Relaxed structures: P63mc ZnO(0001)A on Cmc21 Ag2GeS3(010)

8 cells of ZnO(0001)A on 1 of Ag2GeS3(010), with [11-20] along [001]; the film is strained by +4.6% and −0.5% in the plane and −2.2% along its normal. The learned potential PET-MAD placed the film on the substrate, for up to three pairs of terminations. DFT then relaxed up to 6 Å on each side of the interface, with the rest of the substrate held and the rest of the film rigid, and the same atoms of each slab alone.

The interface (28 Ag, 14 Ge, 72 O, 42 S and 72 Zn atoms), relaxed in r2SCAN+rVV10:
228
Lattice="6.4303 0 0 0 11.7096 0 0 0 60.48" pbc="T T F"
S 1.327 0.003 7.388
S 0.581 4.074 7.656
S 0.574 7.641 7.658
Ge 3.257 0.003 8.254
Ag 2.877 3.694 8.363
Ag 2.874 8.009 8.359
S 4.384 1.795 8.63
S 4.378 9.916 8.627
Ge 0.153 5.856 8.799
Ag 0.551 1.867 8.952
S 4.197 5.855 9.007
Ag 0.548 9.848 8.953
Ag 3.241 1.854 10.898
Ag 3.248 9.854 10.9
S 1.04 5.859 10.951
Ge 3.373 5.855 11.125
S 0.777 1.86 11.432
S 0.781 9.85 11.432
S 3.93 4.009 12.143
S 3.93 7.701 12.143
Ge 0.181 0 12.382
S 4.275 0 12.515
Ag 6.422 4.053 12.465
Ag 6.422 7.657 12.465
S 1.06 0 14.49
Ag 3.207 4.053 14.54
Ag 3.207 7.657 14.54
Ge 3.397 0 14.623
S 0.715 4.009 14.862
S 0.715 7.701 14.862
S 3.93 1.846 15.64
S 3.93 9.864 15.64
Ge 0.181 5.855 15.88
Ag 6.422 1.802 15.963
S 4.275 5.855 16.012
Ag 6.422 9.908 15.963
Ag 3.207 1.802 18.037
S 1.06 5.855 17.988
Ag 3.207 9.908 18.037
Ge 3.397 5.855 18.12
S 0.715 1.846 18.36
S 0.715 9.864 18.36
S 3.93 4.009 19.138
S 3.93 7.701 19.138
Ge 0.181 0 19.377
S 4.275 0 19.51
Ag 6.422 4.053 19.46
Ag 6.422 7.657 19.46
S 1.06 0 21.485
Ag 3.207 4.053 21.535
Ag 3.207 7.657 21.535
Ge 3.397 0 21.618
S 0.715 4.009 21.857
S 0.715 7.701 21.857
S 3.93 1.846 22.635
S 3.93 9.864 22.635
Ge 0.181 5.855 22.875
Ag 6.422 1.802 22.958
S 4.275 5.855 23.007
Ag 6.422 9.908 22.958
Ag 3.207 1.802 25.032
S 1.06 5.855 24.983
Ag 3.207 9.908 25.032
Ge 3.397 5.855 25.116
S 0.64 2.098 25.295
S 0.805 10.294 25.274
Ag 6.363 8.015 25.638
S 4.014 4.026 26.132
S 3.962 7.727 26.095
Ge 0.147 0.308 26.482
Ag 0.088 4.095 26.807
S 4.359 11.659 26.986
S 0.907 7.844 28.041
S 1.257 0.672 28.301
Ag 3.887 4.564 28.564
Ag 3.463 7.636 28.588
S 1.304 4.332 29.021
Ag 0.635 10.015 29.038
Ag 6.171 2.456 29.338
Ge 4.231 11.624 29.322
Ge 0.596 6.345 29.558
S 3.787 2.051 29.843
S 2.98 9.951 30.129
S 4.872 6.207 30.203
O 5.656 11.255 30.274
O 1.579 6.789 30.968
Zn 3.641 2.062 32.15
Zn 5.322 10.835 32.134
Zn 3.607 7.902 32.18
Zn 2.151 10.817 32.194
Zn 5.109 5.026 32.296
Zn 1.889 5.158 32.255
Zn 0.484 7.811 32.328
Zn 0.437 2.075 32.429
O 2.033 3.172 32.702
O 5.291 8.897 32.693
O 0.555 0.166 32.759
O 3.726 0.183 32.803
O 5.244 3.103 32.766
O 3.526 6.038 32.9
O 2.046 8.934 32.861
O 0.24 5.928 33.014
Zn 2.049 3.101 34.743
Zn 5.262 8.93 34.714
Zn 0.463 0.123 34.769
Zn 3.676 0.147 34.771
Zn 5.23 3.077 34.788
Zn 3.603 6.023 34.847
Zn 2.051 8.935 34.821
Zn 0.373 5.989 34.929
O 0.433 2.057 35.298
O 3.626 2.059 35.333
O 5.284 10.827 35.329
O 5.18 4.949 35.387
O 2.008 4.965 35.375
O 0.425 7.926 35.36
O 3.672 7.932 35.359
O 2.068 10.848 35.356
Zn 0.428 2.067 37.334
Zn 3.643 2.067 37.334
Zn 2.036 4.994 37.334
Zn 5.251 4.994 37.334
Zn 0.428 7.921 37.334
Zn 3.643 7.921 37.334
Zn 2.036 10.849 37.334
Zn 5.251 10.849 37.334
O 0.427 0.161 37.89
O 3.643 0.161 37.89
O 2.035 3.089 37.89
O 5.25 3.089 37.89
O 0.427 6.016 37.89
O 3.643 6.016 37.89
O 2.035 8.944 37.89
O 5.25 8.944 37.89
Zn 0.428 0.153 39.878
Zn 3.643 0.153 39.878
Zn 2.035 3.08 39.878
Zn 5.25 3.08 39.878
Zn 0.428 6.008 39.878
Zn 3.643 6.008 39.878
Zn 2.035 8.935 39.878
Zn 5.25 8.935 39.878
O 0.428 2.058 40.433
O 3.643 2.058 40.433
O 2.035 4.986 40.433
O 5.25 4.986 40.433
O 0.428 7.913 40.433
O 3.643 7.913 40.433
O 2.035 10.841 40.433
O 5.25 10.841 40.433
Zn 0.428 2.067 42.421
Zn 3.643 2.067 42.421
Zn 2.036 4.994 42.421
Zn 5.251 4.994 42.421
Zn 0.428 7.921 42.421
Zn 3.643 7.921 42.421
Zn 2.036 10.849 42.421
Zn 5.251 10.849 42.421
O 0.427 0.161 42.977
O 3.643 0.161 42.977
O 2.035 3.089 42.977
O 5.25 3.089 42.977
O 0.427 6.016 42.977
O 3.643 6.016 42.977
O 2.035 8.944 42.977
O 5.25 8.944 42.977
Zn 0.428 0.153 44.965
Zn 3.643 0.153 44.965
Zn 2.035 3.08 44.965
Zn 5.25 3.08 44.965
Zn 0.428 6.008 44.965
Zn 3.643 6.008 44.965
Zn 2.035 8.935 44.965
Zn 5.25 8.935 44.965
O 0.428 2.058 45.52
O 3.643 2.058 45.52
O 2.035 4.986 45.52
O 5.25 4.986 45.52
O 0.428 7.913 45.52
O 3.643 7.913 45.52
O 2.035 10.841 45.52
O 5.25 10.841 45.52
Zn 0.428 2.067 47.508
Zn 3.643 2.067 47.508
Zn 2.036 4.994 47.508
Zn 5.251 4.994 47.508
Zn 0.428 7.921 47.508
Zn 3.643 7.921 47.508
Zn 2.036 10.849 47.508
Zn 5.251 10.849 47.508
O 0.427 0.161 48.064
O 3.643 0.161 48.064
O 2.035 3.089 48.064
O 5.25 3.089 48.064
O 0.427 6.016 48.064
O 3.643 6.016 48.064
O 2.035 8.944 48.064
O 5.25 8.944 48.064
Zn 0.428 0.172 50.045
Zn 3.642 0.154 50.038
Zn 2.009 3.067 50.038
Zn 5.278 3.066 50.039
Zn 0.427 6.009 50.038
Zn 3.643 6.027 50.045
Zn 2.062 8.92 50.039
Zn 5.224 8.921 50.038
O 3.643 2.045 50.623
O 0.429 2.054 50.582
O 2.021 4.992 50.618
O 5.266 4.992 50.619
O 0.428 7.899 50.623
O 3.644 7.909 50.582
O 2.051 10.846 50.619
O 5.236 10.847 50.618
Zn 3.64 2.417 52.545
Zn 0.425 8.272 52.545
Zn 0.429 2.055 52.635
Zn 2.275 4.846 52.564
Zn 5.014 4.843 52.566
Zn 3.645 7.91 52.635
Zn 1.799 10.698 52.566
Zn 5.49 10.701 52.564
O 0.43 0.175 53.05
O 1.989 3.082 53.096
O 5.296 3.077 53.095
O 3.645 6.03 53.05
O 2.081 8.932 53.095
O 5.204 8.937 53.096

The strained slab of P63mc ZnO(0001)A alone (72 O and 72 Zn atoms), relaxed in r2SCAN+rVV10:
144
Lattice="6.4303 0 0 0 11.7096 0 0 0 35.84" pbc="T T F"
O 0.43 4.087 6.947
O 0.43 9.941 6.948
Zn 1.869 4.946 7.937
Zn 5.421 4.946 7.938
Zn 1.868 10.801 7.938
Zn 5.421 10.801 7.937
Zn 0.43 2.395 7.982
Zn 0.43 8.249 7.983
Zn 3.645 1.91 8.433
O 3.645 5.843 8.398
Zn 3.645 7.765 8.433
O 3.645 11.698 8.398
O 0.43 0.481 8.545
O 0.43 6.336 8.545
O 2.167 3.06 8.707
O 5.124 3.06 8.707
O 2.166 8.915 8.707
O 5.123 8.915 8.707
Zn 3.644 0.047 10.507
Zn 0.429 0.225 10.494
Zn 3.644 5.901 10.508
Zn 0.429 6.08 10.494
Zn 2.038 3.081 10.646
Zn 5.251 3.081 10.646
Zn 2.038 8.936 10.646
Zn 5.251 8.936 10.646
O 3.645 1.972 11.131
O 2.011 5.007 11.128
O 5.278 5.007 11.128
O 3.644 7.827 11.131
O 2.011 10.861 11.128
O 5.278 10.861 11.128
O 0.429 2.084 11.182
O 0.429 7.939 11.182
Zn 0.429 2.06 13.122
Zn 3.644 2.06 13.122
Zn 2.037 4.987 13.122
Zn 5.252 4.987 13.122
Zn 0.429 7.915 13.122
Zn 3.644 7.915 13.122
Zn 2.037 10.842 13.122
Zn 5.252 10.842 13.122
O 0.428 0.155 13.679
O 3.644 0.155 13.679
O 2.036 3.082 13.679
O 5.251 3.082 13.679
O 0.428 6.01 13.679
O 3.644 6.01 13.679
O 2.036 8.937 13.679
O 5.251 8.937 13.679
Zn 0.429 0.146 15.667
Zn 3.644 0.146 15.667
Zn 2.036 3.074 15.667
Zn 5.251 3.074 15.667
Zn 0.429 6.001 15.667
Zn 3.644 6.001 15.667
Zn 2.036 8.929 15.667
Zn 5.251 8.929 15.667
O 0.429 2.052 16.221
O 3.644 2.052 16.221
O 2.037 4.979 16.221
O 5.252 4.979 16.221
O 0.429 7.907 16.221
O 3.644 7.907 16.221
O 2.037 10.834 16.221
O 5.252 10.834 16.221
Zn 0.429 2.06 18.209
Zn 3.644 2.06 18.209
Zn 2.037 4.987 18.209
Zn 5.252 4.987 18.209
Zn 0.429 7.915 18.209
Zn 3.644 7.915 18.209
Zn 2.037 10.842 18.209
Zn 5.252 10.842 18.209
O 0.428 0.155 18.766
O 3.644 0.155 18.766
O 2.036 3.082 18.766
O 5.251 3.082 18.766
O 0.428 6.01 18.766
O 3.644 6.01 18.766
O 2.036 8.937 18.766
O 5.251 8.937 18.766
Zn 0.429 0.146 20.754
Zn 3.644 0.146 20.754
Zn 2.036 3.074 20.754
Zn 5.251 3.074 20.754
Zn 0.429 6.001 20.754
Zn 3.644 6.001 20.754
Zn 2.036 8.929 20.754
Zn 5.251 8.929 20.754
O 0.429 2.052 21.309
O 3.644 2.052 21.309
O 2.037 4.979 21.309
O 5.252 4.979 21.309
O 0.429 7.907 21.309
O 3.644 7.907 21.309
O 2.037 10.834 21.309
O 5.252 10.834 21.309
Zn 0.429 2.06 23.296
Zn 3.644 2.06 23.296
Zn 2.037 4.987 23.296
Zn 5.252 4.987 23.296
Zn 0.429 7.915 23.296
Zn 3.644 7.915 23.296
Zn 2.037 10.842 23.296
Zn 5.252 10.842 23.296
O 0.428 0.155 23.853
O 3.644 0.155 23.853
O 2.036 3.082 23.853
O 5.251 3.082 23.853
O 0.428 6.01 23.853
O 3.644 6.01 23.853
O 2.036 8.937 23.853
O 5.251 8.937 23.853
Zn 3.643 0.148 25.827
Zn 0.429 0.165 25.834
Zn 2.01 3.06 25.827
Zn 5.279 3.059 25.827
Zn 0.428 6.003 25.827
Zn 3.645 6.02 25.834
Zn 2.063 8.914 25.827
Zn 5.225 8.915 25.827
O 0.43 2.047 26.371
O 3.644 2.038 26.412
O 2.022 4.986 26.406
O 5.267 4.985 26.408
O 0.429 7.893 26.412
O 3.645 7.902 26.371
O 2.052 10.84 26.408
O 5.237 10.841 26.406
Zn 3.641 2.41 28.334
Zn 0.426 8.265 28.334
Zn 0.43 2.048 28.424
Zn 2.276 4.84 28.353
Zn 5.015 4.836 28.355
Zn 3.646 7.903 28.424
Zn 1.8 10.691 28.355
Zn 5.491 10.694 28.353
O 0.431 0.169 28.839
O 3.647 6.024 28.839
O 1.99 3.076 28.885
O 5.298 3.07 28.883
O 2.083 8.925 28.883
O 5.205 8.931 28.885

The interface (28 Ag, 14 Ge, 72 O, 42 S and 72 Zn atoms), relaxed in r2SCAN+rVV10:
228
Lattice="6.4303 0 0 0 11.7096 0 0 0 60.48" pbc="T T F"
S 1.327 0.003 7.271
S 0.581 4.074 7.54
S 0.574 7.641 7.542
Ge 3.257 0.003 8.137
Ag 2.877 3.694 8.247
Ag 2.874 8.009 8.242
S 4.384 1.795 8.513
S 4.378 9.916 8.51
Ge 0.153 5.856 8.683
Ag 0.551 1.867 8.836
Ag 0.548 9.848 8.836
S 4.197 5.855 8.89
Ag 3.241 1.854 10.781
S 1.04 5.859 10.834
Ag 3.248 9.854 10.784
Ge 3.373 5.855 11.009
S 0.777 1.86 11.316
S 0.781 9.85 11.316
S 3.93 4.009 12.026
S 3.93 7.701 12.026
Ge 0.181 0 12.266
Ag 6.422 4.053 12.349
Ag 6.422 7.657 12.349
S 4.275 0 12.398
S 1.06 0 14.374
Ag 3.207 4.053 14.423
Ag 3.207 7.657 14.423
Ge 3.397 0 14.507
S 0.715 4.009 14.746
S 0.715 7.701 14.746
S 3.93 1.846 15.524
S 3.93 9.864 15.524
Ag 6.422 1.802 15.846
Ge 0.181 5.855 15.763
Ag 6.422 9.908 15.846
S 4.275 5.855 15.896
Ag 3.207 1.802 17.921
S 1.06 5.855 17.871
Ag 3.207 9.908 17.921
Ge 3.397 5.855 18.004
S 0.715 1.846 18.243
S 0.715 9.864 18.243
S 3.93 4.009 19.021
S 3.93 7.701 19.021
Ge 0.181 0 19.261
Ag 6.422 4.053 19.344
Ag 6.422 7.657 19.344
S 4.275 0 19.393
S 1.06 0 21.369
Ag 3.207 4.053 21.418
Ag 3.207 7.657 21.418
Ge 3.397 0 21.502
S 0.715 4.009 21.741
S 0.715 7.701 21.741
S 3.93 1.846 22.519
S 3.93 9.864 22.519
Ag 6.422 1.802 22.841
Ge 0.181 5.855 22.758
Ag 6.422 9.908 22.841
S 4.275 5.855 22.891
Ag 3.207 1.802 24.916
S 1.06 5.855 24.866
Ag 3.207 9.908 24.916
Ge 3.397 5.855 24.999
S 0.705 9.728 25.218
S 0.713 1.899 25.266
S 4.084 4.002 25.921
S 3.992 7.686 26.018
Ge 0.268 11.651 26.097
S 4.334 11.673 26.263
Ag 0.02 4.204 26.801
Ag 6.349 7.329 26.824
Ag 2.602 3.941 27.826
S 1.139 11.515 28.219
Ge 3.443 0.106 28.335
Ag 3.68 7.835 28.618
Ag 6.182 9.361 28.824
Ag 6.398 1.803 28.889
S 1.182 7.456 28.979
S 3.935 2.078 29.103
S 0.678 4.074 29.31
S 4.092 5.508 29.586
S 4.064 10.185 29.634
Zn 2.168 5.12 30.93
Zn 0.728 8.149 31.194
Zn 0.668 2.458 31.424
Ge 5.385 5.308 31.398
Zn 3.791 2.279 31.493
Zn 5.432 11.168 31.55
Zn 3.996 8.21 31.754
O 0.478 0.65 31.892
O 0.549 6.048 31.853
O 2.288 3.433 31.987
O 5.409 3.6 31.993
O 5.641 9.186 31.991
O 3.964 0.538 32.113
O 2.263 8.71 32.102
O 4.24 6.328 32.296
Zn 0.715 0.439 33.821
Zn 0.705 6.285 33.933
Zn 2.256 9.24 33.945
Zn 3.872 0.409 34.002
Zn 2.296 3.397 33.979
Zn 5.575 9.232 34.024
Zn 5.506 3.349 34.052
Zn 3.933 6.307 34.206
O 0.698 2.354 34.526
O 5.542 11.128 34.546
O 3.889 2.371 34.56
O 5.573 5.246 34.586
O 2.294 5.294 34.553
O 0.686 8.14 34.566
O 3.928 8.25 34.567
O 2.25 11.112 34.555
Zn 0.696 2.358 36.535
Zn 3.911 2.358 36.535
Zn 2.303 5.285 36.535
Zn 5.519 5.285 36.535
Zn 0.696 8.212 36.535
Zn 3.911 8.212 36.535
Zn 2.303 11.14 36.535
Zn 5.519 11.14 36.535
O 0.695 0.452 37.092
O 3.91 0.452 37.092
O 2.303 3.38 37.092
O 5.518 3.38 37.092
O 0.695 6.307 37.092
O 3.91 6.307 37.092
O 2.303 9.235 37.092
O 5.518 9.235 37.092
Zn 0.695 0.444 39.08
Zn 3.911 0.444 39.08
Zn 2.303 3.371 39.08
Zn 5.518 3.371 39.08
Zn 0.695 6.299 39.08
Zn 3.911 6.299 39.08
Zn 2.303 9.226 39.08
Zn 5.518 9.226 39.08
O 0.696 2.349 39.635
O 3.911 2.349 39.635
O 2.303 5.277 39.635
O 5.518 5.277 39.635
O 0.696 8.204 39.635
O 3.911 8.204 39.635
O 2.303 11.132 39.635
O 5.518 11.132 39.635
Zn 0.696 2.358 41.622
Zn 3.911 2.358 41.622
Zn 2.303 5.285 41.622
Zn 5.519 5.285 41.622
Zn 0.696 8.212 41.622
Zn 3.911 8.212 41.622
Zn 2.303 11.14 41.622
Zn 5.519 11.14 41.622
O 0.695 0.452 42.179
O 3.91 0.452 42.179
O 2.303 3.38 42.179
O 5.518 3.38 42.179
O 0.695 6.307 42.179
O 3.91 6.307 42.179
O 2.303 9.235 42.179
O 5.518 9.235 42.179
Zn 0.695 0.444 44.167
Zn 3.911 0.444 44.167
Zn 2.303 3.371 44.167
Zn 5.518 3.371 44.167
Zn 0.695 6.299 44.167
Zn 3.911 6.299 44.167
Zn 2.303 9.226 44.167
Zn 5.518 9.226 44.167
O 0.696 2.349 44.722
O 3.911 2.349 44.722
O 2.303 5.277 44.722
O 5.518 5.277 44.722
O 0.696 8.204 44.722
O 3.911 8.204 44.722
O 2.303 11.132 44.722
O 5.518 11.132 44.722
Zn 0.696 2.358 46.709
Zn 3.911 2.358 46.709
Zn 2.303 5.285 46.709
Zn 5.519 5.285 46.709
Zn 0.696 8.212 46.709
Zn 3.911 8.212 46.709
Zn 2.303 11.14 46.709
Zn 5.519 11.14 46.709
O 0.695 0.452 47.266
O 3.91 0.452 47.266
O 2.303 3.38 47.266
O 5.518 3.38 47.266
O 0.695 6.307 47.266
O 3.91 6.307 47.266
O 2.303 9.235 47.266
O 5.518 9.235 47.266
Zn 2.303 3.377 49.212
Zn 5.518 9.232 49.212
Zn 0.727 0.421 49.255
Zn 3.88 0.422 49.256
Zn 5.516 3.402 49.254
Zn 0.665 6.277 49.256
Zn 3.942 6.276 49.255
Zn 2.301 9.257 49.254
O 0.695 2.345 49.739
O 3.909 2.346 49.742
O 0.694 8.201 49.742
O 3.91 8.2 49.739
O 2.304 5.282 49.755
O 5.519 11.136 49.755
O 5.519 5.271 49.986
O 2.304 11.125 49.986
Zn 0.826 2.449 51.686
Zn 3.784 2.447 51.686
Zn 2.307 5.185 51.717
Zn 0.569 8.302 51.686
Zn 4.042 8.303 51.686
Zn 5.522 11.04 51.717
Zn 5.52 5.282 52.037
Zn 2.304 11.137 52.037
O 2.305 3.408 52.321
O 5.521 9.262 52.321
O 0.616 0.519 52.418
O 3.995 0.517 52.412
O 5.521 3.237 52.428
O 0.779 6.372 52.412
O 3.831 6.374 52.418
O 2.306 9.091 52.428
Zn 5.518 1.435 53.215
Zn 2.303 7.29 53.215

The strained slab of P63mc ZnO(0001)A alone (72 O and 72 Zn atoms), relaxed in r2SCAN+rVV10:
144
Lattice="6.4303 0 0 0 11.7096 0 0 0 34.56" pbc="T T F"
O 0.682 6.273 6.523
Zn 5.541 11.134 6.575
Zn 0.696 2.376 6.689
Zn 3.914 2.393 6.677
Zn 3.898 8.2 6.707
O 0.619 0.53 6.82
O 4.031 0.544 6.786
Zn 0.713 8.111 6.848
O 5.523 9.232 6.838
O 2.302 3.409 6.91
O 5.525 3.423 6.92
O 2.297 9.108 6.878
O 3.925 6.312 7.006
Zn 2.21 5.388 7.148
Zn 5.614 5.367 7.165
Zn 3.866 0.366 8.717
Zn 0.733 0.363 8.758
Zn 2.279 9.299 8.823
Zn 2.312 3.323 9.007
Zn 5.503 3.3 9.003
Zn 5.538 9.252 8.95
Zn 3.908 6.341 9.097
O 2.36 5.198 9.346
O 0.7 2.282 9.381
O 3.899 2.251 9.384
O 5.443 5.178 9.359
O 3.909 8.261 9.393
O 0.705 8.36 9.397
O 2.314 11.164 9.412
O 5.502 11.165 9.37
Zn 0.693 2.348 11.355
Zn 3.908 2.348 11.355
Zn 2.3 5.275 11.355
Zn 5.515 5.275 11.355
Zn 0.693 8.202 11.355
Zn 3.908 8.202 11.355
Zn 2.3 11.13 11.355
Zn 5.515 11.13 11.355
O 0.692 0.442 11.911
O 3.907 0.442 11.911
O 2.3 3.37 11.911
O 5.515 3.37 11.911
O 0.692 6.297 11.911
O 3.907 6.297 11.911
O 2.3 9.225 11.911
O 5.515 9.225 11.911
Zn 0.692 0.434 13.899
Zn 3.907 0.434 13.899
Zn 2.3 3.361 13.899
Zn 5.515 3.361 13.899
Zn 0.692 6.289 13.899
Zn 3.907 6.289 13.899
Zn 2.3 9.216 13.899
Zn 5.515 9.216 13.899
O 0.692 2.34 14.454
O 3.908 2.34 14.454
O 2.3 5.267 14.454
O 5.515 5.267 14.454
O 0.692 8.194 14.454
O 3.908 8.194 14.454
O 2.3 11.122 14.454
O 5.515 11.122 14.454
Zn 0.693 2.348 16.442
Zn 3.908 2.348 16.442
Zn 2.3 5.275 16.442
Zn 5.515 5.275 16.442
Zn 0.693 8.202 16.442
Zn 3.908 8.202 16.442
Zn 2.3 11.13 16.442
Zn 5.515 11.13 16.442
O 0.692 0.442 16.998
O 3.907 0.442 16.998
O 2.3 3.37 16.998
O 5.515 3.37 16.998
O 0.692 6.297 16.998
O 3.907 6.297 16.998
O 2.3 9.225 16.998
O 5.515 9.225 16.998
Zn 0.692 0.434 18.986
Zn 3.907 0.434 18.986
Zn 2.3 3.361 18.986
Zn 5.515 3.361 18.986
Zn 0.692 6.289 18.986
Zn 3.907 6.289 18.986
Zn 2.3 9.216 18.986
Zn 5.515 9.216 18.986
O 0.692 2.34 19.541
O 3.908 2.34 19.541
O 2.3 5.267 19.541
O 5.515 5.267 19.541
O 0.692 8.194 19.541
O 3.908 8.194 19.541
O 2.3 11.122 19.541
O 5.515 11.122 19.541
Zn 0.693 2.348 21.529
Zn 3.908 2.348 21.529
Zn 2.3 5.275 21.529
Zn 5.515 5.275 21.529
Zn 0.693 8.202 21.529
Zn 3.908 8.202 21.529
Zn 2.3 11.13 21.529
Zn 5.515 11.13 21.529
O 0.692 0.442 22.085
O 3.907 0.442 22.085
O 2.3 3.37 22.085
O 5.515 3.37 22.085
O 0.692 6.297 22.085
O 3.907 6.297 22.085
O 2.3 9.225 22.085
O 5.515 9.225 22.085
Zn 2.3 3.367 24.031
Zn 5.515 9.222 24.031
Zn 0.724 0.411 24.074
Zn 3.877 0.412 24.075
Zn 5.513 3.392 24.073
Zn 0.661 6.267 24.075
Zn 3.939 6.266 24.074
Zn 2.298 9.247 24.073
O 0.692 2.336 24.558
O 3.906 2.336 24.561
O 2.301 5.272 24.575
O 0.691 8.191 24.561
O 3.907 8.19 24.558
O 5.516 11.127 24.575
O 5.516 5.261 24.805
O 2.301 11.115 24.805
Zn 0.823 2.439 26.505
Zn 3.781 2.437 26.505
Zn 2.304 5.175 26.537
Zn 0.566 8.292 26.505
Zn 4.038 8.293 26.505
Zn 5.519 11.03 26.537
Zn 5.516 5.272 26.856
Zn 2.301 11.127 26.856
O 2.302 3.398 27.14
O 5.517 9.252 27.14
O 0.613 0.509 27.237
O 3.991 0.507 27.231
O 5.517 3.227 27.247
O 0.776 6.362 27.231
O 3.828 6.364 27.237
O 2.302 9.082 27.247
Zn 5.515 1.425 28.034
Zn 2.3 7.28 28.034
